Relaxed structures from a DFT study of a regular Si-O bond near the interface of nitrided SiO2 on 4H-SiC(11-20)

They can include metastable forms and reference structures, such as a clean host or a free molecule. Learned potentials proposed many of the starting structures, and made any amorphous part.

A reaction's end (C68H6N12O60Si107), relaxed in r2SCAN:
253
Lattice="10.6618 0 0 0 10.0772 0 0.2082 1.0451 27.3764" pbc="T T T"
Si 2.63 0.171 0.597
C 2.719 2.131 0.558
Si 0.943 2.881 0.633
Si 8.012 0.401 0.724
Si 9.946 5.386 0.681
Si 6.192 7.817 0.71
C 6.298 9.69 0.7
Si 6.263 2.853 0.78
N 0.871 4.643 0.85
Si 4.583 5.286 0.774
Si 0.931 7.842 0.769
N 1 9.605 0.848
N 7.848 2.151 0.906
N 6.207 4.606 0.894
N 4.618 7.038 0.905
N 10.005 7.137 0.898
C 0.036 2.127 2.13
C 8.929 4.667 2.122
C 3.613 9.659 2.126
Si 0.07 0.238 2.168
Si 5.371 0.263 2.198
C 5.342 2.146 2.242
Si 3.577 2.744 2.199
Si 8.907 2.777 2.173
C 3.577 4.641 2.216
Si 1.814 5.272 2.2
Si 7.159 5.284 2.195
C 1.869 7.153 2.218
C 7.199 7.171 2.151
Si 3.64 7.752 2.206
Si 8.974 7.799 2.179
C 8.957 9.7 2.154
Si 2.714 0.217 3.709
Si 8.064 0.247 3.732
C 2.688 2.117 3.724
C 8.058 2.15 3.748
Si 0.913 2.751 3.72
C 0.929 4.643 3.745
Si 9.816 5.282 3.724
C 9.825 7.183 3.747
Si 6.293 7.797 3.731
C 0.933 9.685 3.738
C 6.281 9.69 3.726
Si 6.266 2.766 3.76
C 6.279 4.66 3.756
Si 4.489 5.273 3.759
C 4.511 7.174 3.764
Si 0.952 7.792 3.752
Si 0.055 0.237 5.281
Si 5.389 0.237 5.27
C 0.044 2.131 5.273
C 5.376 2.132 5.286
Si 3.594 2.749 5.273
Si 8.933 2.759 5.287
C 3.598 4.639 5.287
C 8.933 4.649 5.271
Si 1.821 5.271 5.282
Si 7.158 5.281 5.288
C 1.836 7.168 5.286
C 7.169 7.175 5.274
Si 3.614 7.795 5.289
Si 8.944 7.798 5.283
C 3.608 9.684 5.263
C 8.94 9.687 5.275
C 2.711 2.13 6.818
C 8.042 2.134 6.826
Si 0.934 2.754 6.815
Si 6.265 2.758 6.821
C 0.936 4.642 6.82
C 6.268 4.647 6.824
Si 4.49 5.274 6.823
Si 9.824 5.277 6.814
C 4.498 7.17 6.827
C 9.83 7.171 6.819
Si 0.945 7.794 6.819
Si 6.274 7.796 6.811
C 0.942 9.682 6.825
C 6.272 9.684 6.811
Si 2.717 10.313 6.813
Si 8.049 10.317 6.816
C 7.165 7.171 8.345
Si 5.383 10.316 8.347
C 5.375 2.133 8.353
C 10.708 2.129 8.356
Si 3.599 2.755 8.363
Si 8.931 2.754 8.365
C 3.601 4.644 8.359
C 8.933 4.643 8.355
Si 1.824 5.273 8.356
Si 7.158 5.278 8.357
C 1.834 7.168 8.352
Si 3.609 7.795 8.363
Si 8.941 7.793 8.353
C 3.605 9.685 8.357
C 8.939 9.682 8.356
Si 10.715 10.312 8.369
C 2.707 2.13 9.91
C 8.038 2.13 9.907
Si 0.927 2.748 9.9
Si 6.261 2.758 9.888
C 0.933 4.637 9.891
C 6.268 4.647 9.894
Si 4.493 5.276 9.894
Si 9.818 5.269 9.896
C 4.505 7.173 9.902
C 9.834 7.165 9.885
Si 0.951 7.789 9.889
Si 6.281 7.796 9.882
C 0.943 9.679 9.92
C 6.274 9.684 9.878
Si 2.719 10.311 9.907
Si 8.052 10.313 9.897
C 5.377 2.142 11.42
C 10.699 2.121 11.438
C 8.918 4.634 11.442
C 3.614 4.651 11.431
Si 1.827 5.261 11.421
Si 7.145 5.28 11.433
C 1.845 7.168 11.412
C 7.172 7.176 11.412
Si 3.625 7.793 11.447
Si 8.96 7.792 11.421
C 8.937 9.684 11.44
Si 5.395 10.318 11.411
Si 8.915 2.739 11.459
Si 3.588 2.759 11.454
C 3.607 9.69 11.454
Si 10.714 10.301 11.474
C 6.289 9.686 12.95
C 2.662 2.138 13.038
C 8.014 2.118 13.037
Si 0.885 2.714 13.006
Si 6.246 2.764 12.977
C 0.925 4.617 12.964
C 6.26 4.654 13.011
Si 4.476 5.283 12.993
Si 9.838 5.274 12.954
C 4.547 7.166 13.016
C 9.883 7.162 12.952
Si 0.991 7.78 12.97
Si 6.312 7.791 12.97
Si 2.703 10.33 13.004
Si 8.068 10.291 13.009
C 0.948 9.669 13.078
N 2.007 7.093 14.237
N 10.57 1.998 14.321
N 5.22 2.136 14.255
N 3.488 4.618 14.308
N 7.315 7.132 14.268
N 9.01 9.571 14.349
Si 1.875 5.354 14.398
Si 8.929 7.808 14.429
Si 5.346 10.449 14.371
Si 8.985 2.756 14.534
Si 3.639 2.866 14.469
C 8.987 4.657 14.542
Si 7.233 5.373 14.46
Si 3.583 7.814 14.483
C 3.648 9.681 14.482
Si 10.599 10.323 14.568
H 3.138 10.038 15.387
O 6.357 10.116 15.577
O 0.902 5.104 15.701
O 9.626 7.09 15.735
H 8.406 2.259 15.802
O 6.449 4.93 15.804
Si 9.972 5.482 15.911
O 4.166 7.329 15.922
O 3.144 2.52 16
O 0.453 9.902 16.088
H 1.197 7.483 16.721
O 4.147 4.688 17.131
Si 5.731 5.056 17.228
Si 6.414 10.027 17.16
Si 3.335 3.321 17.416
O 9.557 5.057 17.418
H 1.269 7.126 17.364
Si 4.644 7.613 17.439
O 5.157 9.132 17.627
O 7.798 9.353 17.585
Si 0.547 9.991 17.725
O 6.428 1.427 17.765
O 5.84 6.572 17.764
O 0.368 1.466 18.116
O 1.903 3.581 18.089
O 6.405 4.01 18.251
O 1.985 9.52 18.308
O 4.227 2.503 18.506
O 3.446 7.377 18.496
O 10.101 9.154 18.581
Si 5.836 2.571 18.711
Si 0.943 2.665 19.017
Si 9.883 5.029 19.001
Si 8.544 9.292 19.011
O 0.446 6.045 19.338
Si 2.763 8.558 19.361
O 10.328 3.546 19.465
O 7.898 8.032 19.79
O 8.623 5.502 19.913
O 8.275 10.596 19.946
O 3.966 9.354 20.081
O 6.313 2.333 20.22
O 1.817 2.143 20.271
O 1.789 7.941 20.503
Si 0.672 6.811 20.753
Si 8.439 6.878 20.771
Si 7.222 1.219 20.967
O 9.905 7.418 21.236
Si 4.577 9.807 21.5
O 6.163 10.17 21.485
Si 2.349 1.839 21.751
O 3.756 1.065 21.869
O 1.056 5.743 21.916
O 7.467 6.643 22.032
O 8.079 1.983 22.113
O 1.179 0.967 22.469
O 4.309 8.603 22.544
O 2.622 3.183 22.619
O 9.701 4.135 22.648
O 7.018 4.232 22.934
Si 8.344 3.294 23.036
Si 0.196 5.177 23.172
Si 6.845 5.808 23.289
O 5.307 6.314 23.55
Si 4.944 7.889 23.843
O 10.185 6.386 23.978
O 6.397 8.538 24.057
Si 1.022 10.844 24.066
Si 2.312 3.399 24.193
O 1.213 4.564 24.261
O 10.133 10.721 24.432
O 1.911 9.59 24.523
O 8.597 2.798 24.566
O 7.693 5.997 24.666
O 1.641 2.065 24.814
O 7.559 10.535 25.012
O 3.607 3.739 25.082
Si 9.099 6.672 25.118
O 4.01 8.223 25.137
O 8.89 8.273 25.057
Si 8.897 1.341 25.19
Si 7.433 8.945 25.199
Si 2.85 9.173 25.769
Si 4.042 3.991 26.614
O 9.533 6.125 26.579
O 6.903 8.404 26.621
O 3.392 10.492 26.613
O 9.17 1.321 26.778
O 5.594 3.473 26.827
H 0.406 3.615 26.776
O 4.109 5.62 26.84
O 1.886 8.368 26.792
H 5.967 11.081 27.186

A reaction's end (C68H6N12O60Si107), relaxed in r2SCAN:
253
Lattice="10.6618 0 0 0 10.0772 0 0.2082 1.0451 27.3764" pbc="T T T"
Si 2.633 0.175 0.594
C 2.721 2.136 0.555
Si 0.945 2.887 0.63
Si 8.012 0.404 0.726
Si 9.948 5.392 0.676
Si 6.193 7.821 0.706
C 6.299 9.694 0.696
Si 6.264 2.859 0.775
N 0.873 4.649 0.848
Si 4.584 5.292 0.771
Si 0.934 7.846 0.771
N 1.002 9.609 0.845
N 7.85 2.155 0.902
N 6.208 4.612 0.891
N 4.619 7.044 0.902
N 10.007 7.142 0.896
C 0.038 2.134 2.127
C 8.93 4.674 2.118
C 7.201 7.178 2.147
C 3.614 9.665 2.124
Si 0.072 0.245 2.166
Si 5.371 0.27 2.194
C 5.344 2.153 2.238
Si 3.579 2.751 2.196
Si 8.908 2.784 2.17
C 3.579 4.648 2.213
Si 1.815 5.279 2.199
Si 7.16 5.291 2.192
C 1.87 7.16 2.22
Si 3.641 7.759 2.205
Si 8.976 7.805 2.178
C 8.958 9.706 2.155
Si 2.715 0.226 3.706
Si 8.065 0.256 3.731
C 2.69 2.126 3.721
C 8.06 2.159 3.745
Si 0.914 2.759 3.717
C 0.93 4.652 3.743
Si 9.818 5.29 3.723
C 9.825 7.191 3.749
Si 6.294 7.806 3.728
C 0.934 9.694 3.736
C 6.282 9.699 3.723
Si 6.267 2.775 3.757
C 6.281 4.668 3.753
Si 4.49 5.282 3.756
C 4.512 7.183 3.762
Si 0.952 7.801 3.754
Si 0.055 0.248 5.279
Si 5.389 0.248 5.266
C 0.046 2.142 5.27
C 5.377 2.143 5.282
Si 3.595 2.759 5.27
Si 8.934 2.771 5.284
C 3.6 4.649 5.284
C 8.935 4.66 5.272
Si 1.822 5.281 5.281
Si 7.16 5.292 5.286
C 1.835 7.179 5.289
C 7.17 7.186 5.271
Si 3.614 7.805 5.287
Si 8.944 7.809 5.286
C 3.608 9.694 5.26
C 8.94 9.697 5.273
C 2.712 2.142 6.815
C 8.044 2.148 6.823
Si 0.935 2.766 6.812
Si 6.266 2.771 6.818
C 0.937 4.655 6.818
C 6.271 4.66 6.822
Si 4.492 5.286 6.82
Si 9.826 5.29 6.817
C 4.497 7.183 6.825
C 9.829 7.184 6.828
Si 0.944 7.806 6.824
Si 6.274 7.809 6.807
C 0.941 9.695 6.823
C 6.271 9.697 6.805
Si 2.716 10.326 6.809
Si 8.049 10.33 6.812
C 5.376 2.148 8.348
C 7.163 7.185 8.339
Si 5.38 10.331 8.34
C 10.709 2.143 8.353
Si 3.6 2.769 8.359
Si 8.933 2.771 8.363
C 3.603 4.657 8.354
C 8.937 4.661 8.361
Si 1.826 5.287 8.353
Si 7.161 5.292 8.357
C 1.829 7.183 8.36
Si 3.606 7.808 8.361
Si 8.939 7.808 8.365
C 3.602 9.698 8.353
C 8.938 9.697 8.351
Si 10.714 10.326 8.367
C 2.707 2.143 9.907
C 8.041 2.152 9.905
Si 0.929 2.762 9.897
Si 6.262 2.775 9.884
C 0.938 4.652 9.885
C 6.274 4.663 9.895
Si 4.497 5.289 9.889
Si 9.825 5.29 9.907
C 4.496 7.188 9.901
C 9.829 7.185 9.914
Si 0.944 7.805 9.902
Si 6.277 7.812 9.87
C 0.939 9.693 9.919
C 6.27 9.701 9.868
Si 2.714 10.325 9.902
Si 8.05 10.331 9.885
C 10.704 2.135 11.436
C 5.375 2.159 11.413
C 3.621 4.663 11.422
Si 1.832 5.278 11.414
Si 7.159 5.296 11.436
C 1.822 7.183 11.435
C 7.165 7.192 11.393
Si 3.604 7.805 11.445
C 3.596 9.702 11.448
C 8.931 9.707 11.424
Si 5.381 10.335 11.397
Si 3.588 2.772 11.452
Si 8.924 2.773 11.454
C 8.937 4.668 11.461
Si 8.95 7.815 11.457
Si 10.711 10.312 11.472
C 0.939 4.636 12.943
Si 6.274 7.802 12.925
C 6.28 9.701 12.923
C 2.667 2.145 13.045
C 8.014 2.164 13.015
Si 0.891 2.733 13.002
Si 6.249 2.781 12.967
C 6.291 4.666 13.019
Si 4.509 5.285 12.975
Si 9.852 5.309 13.001
C 4.521 7.171 12.997
Si 0.976 7.772 13.025
Si 2.695 10.336 13.004
Si 8.046 10.352 12.958
C 9.85 7.204 13.068
C 0.942 9.672 13.089
N 5.243 2.119 14.246
N 7.246 7.14 14.205
N 10.568 2.022 14.312
N 3.56 4.595 14.283
N 1.998 7.034 14.289
N 8.964 9.684 14.291
Si 1.945 5.268 14.384
Si 5.347 10.434 14.357
Si 8.983 2.778 14.528
Si 3.672 2.851 14.477
Si 7.261 5.401 14.487
Si 3.574 7.796 14.486
Si 8.764 7.951 14.468
C 3.639 9.669 14.474
Si 10.57 10.359 14.538
C 9.052 4.693 14.604
H 3.141 10.032 15.383
O 6.336 10.057 15.572
O 1.129 4.618 15.652
H 8.393 2.261 15.78
O 6.464 4.952 15.822
O 4.191 7.327 15.913
O 3.208 2.5 16.02
Si 10.273 5.202 16.016
O 8.873 7.601 16.049
O 0.373 9.89 16.077
H 10.712 6.579 16.154
H 9.5 8.072 16.602
O 4.147 4.695 17.138
Si 5.731 5.075 17.239
Si 6.355 10.057 17.159
Si 3.342 3.323 17.431
O 9.675 4.697 17.45
Si 4.632 7.62 17.436
O 5.108 9.153 17.642
O 6.356 1.487 17.681
O 7.73 9.441 17.662
Si 0.51 9.984 17.711
O 5.829 6.59 17.784
O 1.904 3.531 18.12
O 0.346 1.438 18.162
O 6.403 4.041 18.279
O 1.935 9.448 18.253
O 3.413 7.358 18.466
O 10.051 9.093 18.507
O 4.224 2.544 18.561
Si 5.836 2.594 18.711
Si 9.92 4.9 19.037
Si 8.516 9.267 19.04
Si 0.985 2.603 19.074
O 0.433 6.001 19.297
Si 2.724 8.527 19.339
O 10.416 3.482 19.643
O 7.883 7.968 19.759
O 8.627 5.428 19.872
O 8.333 10.541 20.025
O 3.898 9.349 20.081
O 6.364 2.294 20.192
O 1.901 2.025 20.266
O 1.751 7.91 20.477
Si 0.652 6.761 20.718
Si 8.423 6.804 20.733
Si 7.231 1.18 20.982
O 9.882 7.359 21.201
O 6.153 10.122 21.441
Si 4.567 9.759 21.49
Si 2.382 1.788 21.775
O 3.782 1.013 21.938
O 1.039 5.7 21.885
O 7.449 6.577 21.994
O 8.053 1.948 22.149
O 1.183 0.945 22.48
O 4.32 8.536 22.516
O 2.638 3.152 22.614
O 9.669 4.127 22.652
O 6.991 4.194 22.952
Si 8.326 3.271 23.053
Si 0.184 5.156 23.156
Si 6.843 5.777 23.283
O 5.312 6.288 23.567
Si 4.949 7.865 23.841
O 10.202 6.38 23.966
O 6.401 8.524 24.045
Si 1.025 10.83 24.077
Si 2.316 3.384 24.186
O 1.204 4.537 24.235
O 10.136 10.712 24.441
O 1.912 9.574 24.531
O 8.599 2.789 24.582
O 7.713 5.981 24.643
O 1.652 2.051 24.818
O 8.89 8.263 25.044
O 7.56 10.524 25.009
O 3.602 3.744 25.078
Si 9.111 6.665 25.104
O 4.017 8.221 25.13
Si 8.898 1.329 25.198
Si 7.433 8.935 25.192
Si 2.859 9.166 25.774
Si 4.042 3.997 26.61
O 9.541 6.128 26.57
O 6.902 8.401 26.616
O 3.397 10.491 26.612
O 9.171 1.309 26.783
O 5.595 3.479 26.822
H 0.409 3.622 26.772
O 4.11 5.625 26.836
O 1.897 8.364 26.8
H 5.97 11.087 27.181

A reaction's end (C68H6N12O60Si107), relaxed in HSE06:
253
Lattice="10.6618 0 0 0 10.0772 0 0.2082 1.0451 27.3764" pbc="T T T"
Si 2.63 0.166 0.615
C 2.72 2.127 0.579
Si 8.011 0.401 0.739
Si 0.947 2.878 0.654
Si 9.95 5.384 0.695
Si 6.196 7.813 0.728
C 6.3 9.687 0.717
Si 6.26 2.848 0.801
Si 4.588 5.279 0.797
Si 0.937 7.839 0.786
N 7.844 2.147 0.929
N 0.871 4.638 0.868
N 6.208 4.598 0.915
N 4.627 7.03 0.925
N 10.014 7.131 0.917
N 1.004 9.6 0.868
C 0.036 2.122 2.144
C 8.931 4.663 2.133
C 3.616 9.653 2.138
Si 0.073 0.233 2.183
Si 5.373 0.258 2.212
Si 3.577 2.738 2.213
Si 8.906 2.772 2.188
C 3.578 4.635 2.232
Si 1.815 5.267 2.214
Si 7.162 5.278 2.21
C 1.876 7.147 2.23
C 7.206 7.165 2.163
Si 3.647 7.746 2.22
Si 8.98 7.793 2.192
C 8.96 9.695 2.164
C 5.34 2.14 2.259
Si 2.716 0.211 3.717
Si 8.066 0.242 3.739
C 2.687 2.11 3.734
Si 0.913 2.745 3.729
Si 9.819 5.277 3.731
Si 6.298 7.792 3.739
C 0.936 9.68 3.748
C 6.284 9.684 3.736
C 8.059 2.144 3.758
Si 6.267 2.761 3.771
C 0.931 4.638 3.755
C 6.281 4.654 3.767
Si 4.492 5.268 3.769
C 4.518 7.168 3.774
C 9.83 7.178 3.757
Si 0.956 7.787 3.76
Si 0.056 0.233 5.286
Si 5.39 0.232 5.275
C 0.044 2.126 5.278
C 5.376 2.127 5.292
Si 3.595 2.743 5.278
Si 8.934 2.755 5.293
C 3.6 4.633 5.293
C 8.935 4.644 5.275
Si 1.824 5.266 5.287
Si 7.162 5.277 5.294
C 1.841 7.163 5.29
C 7.175 7.17 5.278
Si 3.618 7.79 5.294
Si 8.948 7.793 5.288
C 3.611 9.678 5.267
C 8.942 9.682 5.279
C 2.711 2.125 6.82
C 8.042 2.129 6.827
Si 0.936 2.749 6.816
Si 6.266 2.753 6.823
C 0.938 4.637 6.821
C 6.271 4.642 6.825
Si 4.494 5.269 6.824
Si 9.828 5.273 6.815
C 4.503 7.165 6.828
C 9.835 7.166 6.819
Si 0.949 7.789 6.82
Si 6.278 7.791 6.812
C 0.944 9.678 6.826
C 6.274 9.679 6.812
Si 2.719 10.309 6.813
Si 8.051 10.312 6.817
C 5.375 2.128 8.35
C 1.839 7.163 8.348
C 7.17 7.166 8.34
Si 8.945 7.789 8.349
Si 5.384 10.312 8.344
C 10.709 2.123 8.352
Si 3.6 2.75 8.36
Si 8.933 2.749 8.362
C 3.603 4.639 8.356
C 8.935 4.638 8.351
Si 1.828 5.269 8.352
Si 7.162 5.273 8.354
Si 3.613 7.79 8.36
C 3.607 9.68 8.354
C 8.942 9.678 8.353
Si 10.717 10.308 8.367
C 2.707 2.125 9.904
C 8.038 2.125 9.9
Si 0.928 2.743 9.892
Si 6.262 2.753 9.881
C 0.935 4.633 9.883
C 6.27 4.642 9.887
Si 4.497 5.272 9.886
Si 9.821 5.265 9.888
C 4.51 7.168 9.895
C 9.839 7.16 9.877
Si 0.954 7.785 9.88
Si 6.285 7.791 9.873
C 0.945 9.674 9.915
C 6.277 9.679 9.871
Si 2.721 10.307 9.9
Si 8.053 10.309 9.89
C 5.377 2.138 11.408
C 10.699 2.116 11.425
Si 8.916 2.734 11.448
Si 3.588 2.754 11.444
C 3.616 4.647 11.419
C 8.919 4.629 11.43
Si 1.83 5.257 11.409
Si 7.148 5.276 11.423
C 1.851 7.164 11.398
C 7.177 7.172 11.398
Si 3.63 7.789 11.437
Si 8.964 7.788 11.408
C 3.611 9.686 11.442
C 8.94 9.68 11.428
Si 5.397 10.314 11.401
Si 10.716 10.297 11.466
C 0.926 4.611 12.946
Si 9.84 5.271 12.938
C 9.89 7.158 12.932
C 6.295 9.682 12.937
C 2.661 2.134 13.023
C 8.014 2.114 13.022
Si 0.885 2.708 12.989
Si 6.246 2.76 12.96
C 6.261 4.65 12.998
Si 4.477 5.279 12.977
C 4.553 7.162 13.001
Si 0.997 7.776 12.951
Si 6.318 7.787 12.952
Si 2.706 10.327 12.987
Si 8.073 10.287 12.995
C 0.951 9.666 13.067
N 5.217 2.131 14.232
N 2.014 7.088 14.212
N 7.325 7.128 14.242
N 10.568 1.993 14.299
N 3.486 4.614 14.285
N 9.015 9.566 14.329
Si 3.64 2.865 14.45
Si 1.877 5.352 14.374
Si 7.239 5.373 14.441
Si 8.934 7.804 14.402
Si 5.347 10.448 14.352
Si 8.988 2.754 14.512
C 8.991 4.655 14.524
Si 3.586 7.812 14.463
C 3.65 9.678 14.461
Si 10.6 10.322 14.554
H 3.142 10.036 15.366
O 6.347 10.121 15.568
O 0.903 5.109 15.674
O 9.628 7.089 15.707
H 8.414 2.26 15.781
O 6.456 4.947 15.788
Si 9.977 5.486 15.889
O 4.158 7.335 15.905
O 3.151 2.527 15.983
O 0.448 9.919 16.081
H 1.152 7.487 16.715
O 4.152 4.689 17.105
Si 5.73 5.064 17.207
Si 6.396 10.031 17.15
H 1.281 7.119 17.345
Si 3.34 3.327 17.398
O 9.569 5.077 17.4
Si 4.63 7.616 17.422
O 5.137 9.136 17.607
O 7.769 9.354 17.594
O 5.825 6.577 17.748
Si 0.543 10.001 17.719
O 6.415 1.43 17.751
O 0.391 1.473 18.116
O 1.913 3.584 18.078
O 6.405 4.017 18.226
O 1.966 9.506 18.314
O 4.229 2.516 18.488
O 3.435 7.377 18.477
O 10.08 9.182 18.564
Si 5.835 2.582 18.692
Si 0.948 2.68 19.012
Si 9.885 5.041 18.982
Si 8.53 9.308 19.01
O 0.45 6.043 19.34
O 10.324 3.556 19.434
Si 2.755 8.547 19.358
O 7.906 8.047 19.798
O 8.626 5.518 19.889
O 8.263 10.61 19.944
O 3.962 9.331 20.08
O 6.312 2.351 20.2
O 1.801 2.183 20.287
O 1.792 7.925 20.504
Si 0.672 6.801 20.756
Si 8.442 6.882 20.763
Si 7.21 1.239 20.957
O 9.908 7.41 21.235
Si 4.57 9.812 21.489
O 6.148 10.194 21.47
O 3.74 1.065 21.84
Si 2.345 1.854 21.756
O 1.047 5.738 21.922
O 7.471 6.639 22.021
O 8.061 2.004 22.104
O 1.179 0.985 22.481
O 2.647 3.181 22.636
O 4.317 8.622 22.55
O 9.689 4.143 22.669
O 7.01 4.245 22.945
Si 8.331 3.303 23.042
Si 0.192 5.179 23.183
Si 6.848 5.823 23.287
O 5.312 6.333 23.547
Si 4.943 7.905 23.848
O 10.197 6.388 23.999
O 6.396 8.545 24.077
Si 1.02 10.858 24.076
Si 2.321 3.403 24.203
O 1.215 4.56 24.257
O 10.133 10.741 24.444
O 1.898 9.601 24.539
O 8.574 2.793 24.565
O 7.701 6.01 24.66
O 1.647 2.073 24.821
O 7.56 10.532 25.03
O 3.603 3.747 25.106
Si 9.104 6.677 25.129
O 3.999 8.237 25.133
O 8.889 8.275 25.072
Si 8.889 1.347 25.2
Si 7.433 8.945 25.217
Si 2.842 9.181 25.778
Si 4.043 3.991 26.637
O 9.534 6.133 26.592
O 6.906 8.408 26.638
O 3.385 10.493 26.627
O 9.159 1.336 26.786
O 5.591 3.47 26.849
H 0.416 3.616 26.794
O 1.886 8.374 26.804
O 4.113 5.615 26.865
H 5.969 11.076 27.203
